Relaxed structures: amorphous Ti13Te87 oxide

A learned potential made each cell by melting and quenching, and DFT then relaxed it at 0 K.

A cell of the glass, with its volume free (O66Te29Ti4), relaxed in r2SCAN+rVV10:
99
Lattice="11.3845 0 0 0 11.3845 0 0 0 11.3845" pbc="T T T"
Te 2.441 3.269 0.211
O 6.045 3.938 0.262
O 8.827 4.908 0.313
O 6.507 6.915 0.329
O 0.934 8.947 0.434
O 0.205 4.291 0.496
O 10.874 7.005 0.567
O 10.452 10.612 0.846
Te 5.122 5.478 0.93
O 5.419 10.449 0.877
O 3.088 0.061 1.005
Te 4.905 0.911 1.033
Te 10.722 1.083 1.02
O 3.633 4.214 1.408
Te 10.306 5.303 1.356
Te 7.168 9.198 1.589
O 2.543 6.933 1.657
O 1.827 2.423 1.783
Ti 10.696 8.965 1.793
O 7.908 10.932 1.842
O 8.964 8.344 1.906
O 9.182 1.618 2.019
Te 3.028 9.955 2.239
O 0.374 7.992 3.006
O 1.444 10.777 2.962
Te 7.158 3.457 3.33
O 6.762 1.45 3.439
O 10.368 10.158 3.421
O 4.273 10.866 3.362
Te 8.363 0.365 3.538
Te 2.07 6.93 3.456
O 11.381 2.624 3.573
O 7.701 5.439 3.596
O 4.101 6.107 3.628
Te 1.915 3.158 3.689
O 3.218 1.836 3.863
O 2.8 8.57 4.074
O 7.223 10.148 4.134
O 8.654 2.931 4.383
O 5.676 3.709 4.444
Te 0.481 10.091 4.597
Te 8.595 6.499 4.891
Te 4.177 0.488 5.037
O 10.529 4.912 4.974
O 7.025 7.639 4.96
Te 10.444 3.097 5.247
Te 4.858 5.524 5.227
O 0.007 0.252 5.629
O 2.438 11.311 5.558
O 1.351 2.773 5.699
O 3.351 4.474 5.663
O 4.678 9.969 5.798
Te 7.261 9.424 5.895
O 9.093 8.934 6.021
O 8.067 0.135 6.184
O 3.848 7.101 6.281
O 7.995 5.566 6.411
Te 3.394 8.881 6.683
Ti 1.379 0.956 6.952
O 3.462 1.724 7.002
O 0.204 8.827 7.037
O 8.328 2.852 7.059
Ti 2.249 3.952 7.172
O 6.074 1.426 7.378
O 0.835 4.966 7.378
O 5.892 4.32 7.717
Te 7.919 1.052 7.813
Te 10.783 6.372 7.802
Te 10.118 9.586 7.845
Ti 7.868 4.407 7.944
O 10.929 1.158 7.996
O 1.783 10.986 8.105
O 4.58 8.816 8.164
O 1.564 2.516 8.274
O 3.433 4.59 8.453
O 9.57 5.091 8.526
O 7.036 10.533 8.505
Te 4.598 1.778 8.559
O 9.53 7.917 8.586
Te 5.008 5.724 8.696
O 4.371 0.01 9.094
O 6.701 8 9.068
Te 11.211 2.452 9.357
O 7.01 5.587 9.423
O 0.35 6.554 9.414
O 7.708 3.05 9.465
Te 5.72 9.688 9.501
O 2.187 8.57 9.644
O 11.108 9.939 9.588
Te 1.509 10.355 9.948
Te 7.846 7.157 10.352
O 0.975 1.579 10.596
O 4.312 5.676 10.598
O 9.794 1.575 10.755
O 6.348 1.317 10.998
Te 1.345 7.243 10.995
O 3.823 2.026 11.097
O 7.62 9.204 11.135
Te 7.616 2.805 11.293

A cell of the glass, with its volume free (O68Te29Ti5), relaxed in r2SCAN+rVV10:
102
Lattice="11.666 0 0 0 11.666 0 0 0 11.666" pbc="T T T"
O 5.204 6.091 0.013
O 2.296 8.915 0.023
Te 9.047 3.736 0.288
O 9.24 11.179 0.305
O 5.422 1.136 0.527
O 0.657 6.635 0.482
Te 9.519 9.297 0.519
O 11.436 9.375 0.459
O 2.635 4.741 0.802
Te 2.733 2.226 0.859
O 8.073 1.934 0.965
O 4.978 8.5 0.975
O 6.866 10.866 1.115
Te 4.835 11.199 1.439
O 2.907 0.439 1.506
O 9.981 6.428 1.712
O 7.274 6.607 1.75
Ti 5.528 6.786 1.795
O 1.153 2.68 1.931
O 10.973 0.873 2.206
Ti 0.097 6.647 2.321
O 3.427 6.942 2.511
Ti 2.968 5.149 2.623
O 5.109 5.065 2.591
O 10.014 9.962 2.553
Te 1.145 10.06 2.692
Te 9.344 0.073 2.758
O 3.587 3.109 2.814
O 3.061 9.607 2.782
Te 5.518 3.161 2.893
O 1.132 5.342 2.865
O 0.781 8.235 2.999
O 5.159 0.844 3.249
Te 8.852 6.851 3.242
O 10.524 3.244 3.449
O 5.595 7.885 3.494
Te 0.319 2.098 3.584
O 8.374 4.968 3.634
Te 3.836 8.309 3.973
O 10.656 6.531 4.078
O 1.063 10.608 4.454
O 9.877 0.168 4.578
O 8.244 2.352 4.581
O 3.146 5.216 4.597
O 5.553 3.343 4.738
O 7.13 11.377 4.733
O 4.698 9.998 4.797
Te 5.324 0.106 5.032
O 1.007 3.507 5.009
Te 9.213 3.861 5.043
O 8.327 7.008 5.382
Te 6.105 5.354 5.621
O 11.057 8.75 5.635
Te 2.771 3.747 5.714
Ti 8.489 0.694 5.838
Te 0.282 7.013 5.776
Te 7.399 8.347 6.287
O 7.569 4.407 6.362
Te 11.508 10.456 6.404
O 6.862 1.156 6.829
O 4.779 4.709 6.817
O 6.159 7.003 6.818
O 8.906 10.824 6.796
O 9.591 1.812 6.866
O 10.746 6.166 6.87
O 1.624 10.378 7.076
O 2.189 4.842 7.196
O 1.269 7.771 7.353
Te 2.885 8.84 7.398
O 3.926 1.784 7.484
O 4.387 10.636 7.765
O 8.364 8.317 7.885
Te 6.316 2.422 8.099
O 3.89 7.052 8.12
O 10.813 9.737 8.146
O 10.191 4.034 8.266
Te 3.698 5.274 8.539
Ti 9.833 2.251 8.615
Te 9.006 10.23 8.717
Te 3.825 0.444 8.768
Te 10.012 5.816 8.807
O 0.034 1.785 9.02
O 7.943 2.364 9.049
O 5.944 5.064 9.235
O 2.624 9.183 9.238
O 5.627 1.026 9.316
O 9.811 0.28 9.363
O 0.012 6.101 9.565
O 2.52 6.122 10.115
O 0.941 10.917 10.142
O 9.662 9.018 10.264
Te 0.811 9.033 10.382
Te 11.523 0.85 10.644
O 9.253 5.199 10.645
O 9.924 2.619 10.73
Te 6.795 5.82 10.689
O 1.597 1.817 11.041
Te 4.103 8.689 10.978
Te 1.207 5.197 11.085
O 4.463 10.562 11.115
Te 7.335 0.583 11.539
O 7.142 4.111 11.569

A cell of the glass, with its volume free (O66Te29Ti4), relaxed in r2SCAN+rVV10:
99
Lattice="11.5095 0 0 0 11.5095 0 0 0 11.5095" pbc="T T T"
Te 7.818 2.347 0.021
O 7.326 0.41 0.423
O 0.185 2.159 0.425
O 3.498 4.402 0.415
O 2.904 9.643 0.417
Te 9.005 5.716 0.468
Te 7.018 10.077 0.723
O 5.985 3.038 0.827
O 10.337 4.394 0.872
O 3.7 1.11 0.99
Te 1.189 8.939 1.026
O 5.254 8.23 1.121
O 9.996 8.013 1.338
O 5.813 5.626 1.441
O 0.876 10.605 1.811
O 5.571 10.581 1.85
Te 11.193 3.006 2.068
O 1.328 4.077 2.127
O 10.195 0.732 2.309
O 8.211 10.067 2.338
O 7.472 7.43 2.397
Te 5.263 0.816 2.577
O 3.6 6.922 2.75
Ti 5.54 7.234 2.664
O 1.142 1.605 2.819
Te 9.025 8.399 2.885
Ti 0.016 0.082 3.182
Te 2.544 2.962 3.439
O 3.828 0.015 3.495
O 8.414 2.57 3.561
Te 7.581 4.361 3.694
O 6.513 0.459 4.051
O 5.798 3.316 4.093
O 9.346 5.599 4.089
O 5.928 5.848 4.059
Te 2.33 6.529 4.059
O 1.712 8.382 4.103
O 5.607 8.449 4.121
O 10.857 10.033 4.098
Te 8.434 0.819 4.314
O 3.449 4.644 4.328
O 1.098 3.444 4.616
O 10.659 1.362 4.78
O 1.607 11.052 4.966
O 3.151 1.948 5.211
Ti 0.453 9.152 5.204
Te 5.206 4.65 5.343
Te 3.335 0.079 5.44
O 3.609 7.005 5.409
O 10.906 7.576 5.378
O 8.169 7.743 5.435
O 7.416 4.505 5.59
Te 9.448 6.417 5.813
Te 6.233 8.556 5.907
Te 0.364 2.177 6.015
O 8.13 1.227 6.124
O 11.058 3.805 6.619
O 5.903 6.879 6.704
O 4.401 9.055 6.74
O 1.868 5.847 6.781
O 11.37 10.103 6.824
O 1.766 8.625 6.978
Te 3.246 7.428 7.258
Te 9.463 11.181 7.419
O 5.621 1.667 7.526
O 2.641 0.675 7.555
O 10.47 1.24 7.661
O 1.862 3.266 7.697
Te 7.328 2.059 8.049
Te 0.749 4.837 8
O 8.78 7.494 8.406
O 7.917 0.264 8.523
Te 0.661 9.655 8.518
Te 3.291 2.11 8.568
O 6.511 8.786 8.626
O 11.332 7.946 8.713
Te 5.009 10.191 8.881
O 10.3 10.43 9.033
Te 6.841 6.954 9.088
O 3.568 9.038 9.276
O 2.334 5.191 9.45
O 11.319 3.616 9.562
O 3.909 0.292 9.849
O 6.711 2.243 9.976
Te 9.744 8.101 9.955
Te 11.163 1.856 10.064
O 2.168 2.045 10.146
O 9.284 1.926 10.239
O 5.137 6.994 10.168
O 10.238 6.311 10.577
O 5.393 9.88 10.741
O 7.775 7.29 10.762
O 7.958 4.472 10.942
O 0.364 9.268 10.913
Ti 4.217 8.281 11.148
Te 2.593 0.323 11.29
Te 1.965 5.341 11.279
O 2.685 7.085 11.415
Te 5.415 4.621 11.471

A cell of the glass, with its volume free (O66Te29Ti4), relaxed in r2SCAN+rVV10:
99
Lattice="11.4671 0 0 0 11.4671 0 0 0 11.4671" pbc="T T T"
Te 3.205 1.718 0.006
O 6.622 5.303 0.194
Te 5.308 6.676 0.24
O 8.809 6.656 0.177
O 1.388 9.846 0.155
O 1.274 1.115 0.336
O 2.378 4.024 0.319
O 10.215 11.23 0.504
O 3.538 8.845 0.937
Te 9.167 9.74 1.077
O 7.209 2.64 1.21
O 4.679 3.572 1.494
O 4.003 6.035 1.482
O 6.389 7.449 1.605
O 5.44 0.875 1.746
Te 9.054 2.651 1.686
O 9.175 4.487 1.725
O 1.234 7.316 1.657
Ti 7.877 6.096 1.839
Ti 3.094 4.53 2.09
Te 1.963 8.926 2.141
O 8.151 10.732 2.258
Te 5.813 2.554 2.559
O 10.706 9.438 2.565
O 1.171 4.563 2.66
O 2.788 2.658 2.84
Te 11.107 5.845 2.792
O 8.962 6.849 2.912
Te 5.628 10.643 2.899
O 6.807 4.98 3.142
O 3.817 11.144 3.331
O 8.171 2.432 3.638
Te 1.071 2.543 3.597
O 3.145 8.195 3.569
O 3.59 4.999 3.956
O 1.424 0.617 4.074
O 10.407 4.606 4.112
Te 4.83 7.466 4.119
O 6.361 0.302 4.217
Te 10.501 10.162 4.294
O 0.345 6.635 4.431
O 5.56 9.221 4.446
O 9.26 8.773 4.844
Te 8.166 1.045 5.001
Te 7.327 5.006 4.971
Te 2.684 10.952 4.971
O 0.549 9.513 5.07
O 1.578 3.326 5.247
O 6.876 6.815 5.238
Te 3.672 3.889 5.498
O 10.286 1.893 5.583
O 5.648 4.502 5.728
O 3.753 0.75 5.942
Te 11.16 5.481 5.864
O 4.183 7.456 5.924
O 7.199 1.931 6.235
O 9.524 6.34 6.177
Te 8.576 8.214 6.539
O 7.777 10.131 6.615
O 1.488 0.104 6.73
O 3.201 5.069 6.864
O 0.887 6.7 6.95
Te 5.913 10.389 7.051
Te 11.056 1.694 7.265
O 10.438 11.326 7.395
Te 5.163 6.806 7.513
O 10.07 8.72 7.537
O 5.887 8.605 7.698
Te 2.917 0.526 7.937
Te 0.118 9.814 8
O 3.823 10.352 7.995
O 9.474 2.509 8.098
Ti 2.009 6.204 8.217
O 3.645 7.164 8.55
O 6.43 11.204 8.748
Te 5.519 2.976 8.843
O 1.398 4.643 8.977
O 5.164 4.722 9.242
O 1.578 11.128 9.229
O 9.995 6.47 9.329
O 7.134 6.957 9.287
O 7.328 2.931 9.407
O 1.221 7.318 9.57
O 10.867 1.186 9.717
Te 8.889 1.639 9.717
O 10.918 9.816 9.75
O 2.395 2.404 9.865
Te 8.218 5.701 10.077
O 4.964 2.032 10.396
O 5.243 9.291 10.544
Te 0.934 3.727 10.572
Te 3.065 9.514 10.602
Te 11.14 7.16 10.686
Te 6.252 10.855 10.66
Ti 0.251 11.382 10.845
O 7.904 9.992 10.898
O 3.681 11.322 10.871
O 9.332 2.838 11.118
O 0.126 5.429 11.327

A cell of the glass, with its volume free (O68Te29Ti5), relaxed in r2SCAN+rVV10:
102
Lattice="11.485 0 0 0 11.485 0 0 0 11.485" pbc="T T T"
Ti 2.324 9.889 0.219
Te 7.341 10.331 0.25
O 0.004 7.416 0.294
O 8.93 7.852 0.275
O 5.808 0.028 0.39
O 0.535 4.338 0.36
Te 1.956 6.09 0.54
Ti 4.552 8.036 0.694
O 10.407 10.313 0.668
O 9.477 5.076 0.892
O 4.258 2.042 0.975
O 2.606 7.877 1.062
Ti 11.29 0.395 1.217
O 6.162 5.076 1.251
Te 8.306 2.448 1.409
O 3.999 9.783 1.375
O 3.386 5.128 1.492
O 10.112 2.018 1.571
O 1.312 10.607 1.566
Te 8.622 6.735 1.747
Te 11.067 4.633 1.998
O 1.027 5.973 2.222
O 6.593 9.919 2.259
O 4.853 7.356 2.438
Te 5.043 10.979 2.51
O 7.682 1.085 2.62
Te 2.98 2.744 2.687
Ti 5.022 5.279 2.685
O 0.546 1.113 2.84
O 10.131 6.269 2.901
O 9.144 8.507 2.948
O 4.646 3.491 3.2
O 8.308 3.765 3.182
Te 10.991 8.41 3.359
O 3.129 1.052 3.539
O 6.322 5.81 3.893
O 4.365 9.817 3.915
O 11.028 10.294 3.869
Te 1.354 11.266 3.908
Te 3.534 7.962 4.029
O 3.487 5.918 4.312
O 9.862 1.473 4.38
O 2.242 3.465 4.414
Te 6.781 7.734 4.443
Te 8.087 0.547 4.494
O 6.002 0.336 4.555
Te 7.902 3.978 4.99
O 10.971 7.742 5.126
O 5.023 7.771 5.289
O 7.534 2.129 5.444
Te 11.104 2.482 5.355
O 0.787 0.722 5.487
O 9.726 4.003 5.51
Ti 2.889 4.686 5.546
O 2.393 8.696 5.641
O 7.193 9.438 5.585
O 7.88 6.854 5.714
Te 4.789 11.412 6.002
O 4.673 4.326 6.227
O 1.306 5.515 6.284
O 4.225 1.64 6.412
Te 9.827 7.101 6.667
O 8.822 11.384 6.836
O 9.622 8.94 6.97
O 10.538 1.926 7.115
Te 7.8 9.859 7.334
O 6.144 11.236 7.33
O 2.558 3.706 7.45
Te 2.012 8.863 7.473
Te 10.889 0.118 7.746
Te 4.371 3.272 7.78
O 3.638 9.755 7.903
O 2.633 7.181 8.015
O 11.479 7.242 7.993
O 8.041 4.454 8.155
O 10.875 4.58 8.243
Te 1.179 5.705 8.16
Te 6.752 6.143 8.249
O 8.439 7.057 8.438
O 5.735 7.976 8.545
O 1.112 0.846 8.596
O 4.757 4.929 8.882
O 10.024 0.335 9.358
Te 4.987 9.483 9.376
Te 9.414 4.767 9.471
Te 7.976 1.463 9.619
Te 0.985 2.287 9.844
O 7.327 10.939 9.825
O 2.823 2.541 10.102
O 9.374 2.993 10.122
O 6.872 5.711 10.178
O 6.525 2.489 10.358
O 3.62 8.766 10.456
O 0.986 9.538 10.47
Te 4.443 1.231 10.813
Te 5.306 4.803 10.937
Te 10.686 8.829 10.878
O 3.069 11.391 10.971
O 4.551 6.531 11.102
O 6.095 8.867 11.234
O 0.671 1.203 11.361
O 8.39 0.976 11.481

A cell of the glass, with its volume free (O66Te29Ti4), relaxed in r2SCAN+rVV10:
99
Lattice="11.5526 0 0 0 11.5526 0 0 0 11.5526" pbc="T T T"
O 8.193 4.798 0.274
Te 10.527 7.55 0.513
Te 3.869 8.348 0.699
O 5.888 11.267 0.768
O 8.046 1.556 0.943
O 2.592 2.267 0.875
Te 4.179 0.821 1.105
Te 0.901 2.864 1.25
O 4.98 4.409 1.268
Te 10.356 11.201 1.283
O 10.654 9.272 1.421
O 8.951 7.165 1.692
O 1.252 4.702 1.754
Te 8.116 5.357 2.004
O 4.21 9.691 1.986
O 5.256 1.855 2.188
O 0.31 11.531 2.337
O 9.787 4.663 2.645
O 9.126 11.368 2.679
Ti 8.128 1.581 2.848
O 7.256 3.278 2.999
Te 2.552 5.477 2.973
O 1.347 7.179 2.979
O 7.002 9.409 3.032
Ti 5.385 3.6 3.069
O 3.181 0.641 3.247
O 1.02 2.469 3.27
O 3.375 3.525 3.322
O 4.879 7.782 3.597
Te 1.753 10.328 3.561
O 9.635 2.263 3.747
Te 8.565 8.63 3.689
O 5.398 5.324 3.759
Te 5.143 9.646 3.91
O 7.207 0.859 4.237
Te 2.525 2.036 4.347
Te 10.664 3.768 4.296
O 7.682 7.042 4.327
O 0.3 9.27 4.37
O 1.704 5.24 4.618
O 10.532 6.795 4.659
Te 0.773 7.375 4.822
O 3.116 9.554 4.77
O 1.306 0.158 4.852
O 5.282 2.762 4.854
Ti 5.876 6.719 4.858
Te 10.785 0.498 5.462
O 8.682 9.3 5.509
O 11.425 2.304 5.648
O 5.947 8.846 5.581
Te 6.889 2.183 5.661
O 9.4 4.381 5.68
O 6.5 5.302 6.141
O 4.427 6.792 6.268
Te 9.374 6.11 6.524
O 5.985 0.695 6.557
O 9.217 1.143 6.661
O 11.225 6.196 7.127
Te 7.52 9.468 7.068
O 11.391 11.464 7.135
Te 5.071 4.749 7.246
Te 3.812 8.356 7.182
O 2.16 7.567 7.434
O 6.071 3.055 7.582
O 6.951 7.698 7.557
O 3.645 2.005 7.787
Te 2.303 0.212 7.946
O 9.185 9.003 8.019
O 8.872 5.264 8.219
Te 5.279 1.224 8.296
Te 9.955 1.148 8.448
O 4.134 11.157 8.413
O 11.295 3.705 8.567
Te 0.48 7.05 8.749
O 1.772 10.013 8.811
O 5.623 5.46 8.855
O 4.579 7.992 8.948
O 8.811 2.635 8.959
O 8.625 11.479 8.976
O 1.753 5.668 9.082
Te 1.659 3.731 9.322
O 1.68 1.044 9.483
O 7.025 9.442 9.511
Te 9.774 4.31 9.614
Te 6.38 7.632 9.555
Ti 9.155 9.717 9.742
O 10.852 6.08 9.952
O 10.859 10.319 9.987
O 3.382 4.253 10.487
Te 1.222 10.152 10.628
O 9.353 8.123 10.744
O 0.706 3.616 10.938
O 0.835 8.3 10.906
Te 5.12 3.877 11.034
O 4.867 1.933 11.101
O 3.214 9.644 11.062
Te 7.239 0.397 11.217
O 5.541 8.021 11.495
O 8.471 10.556 11.518
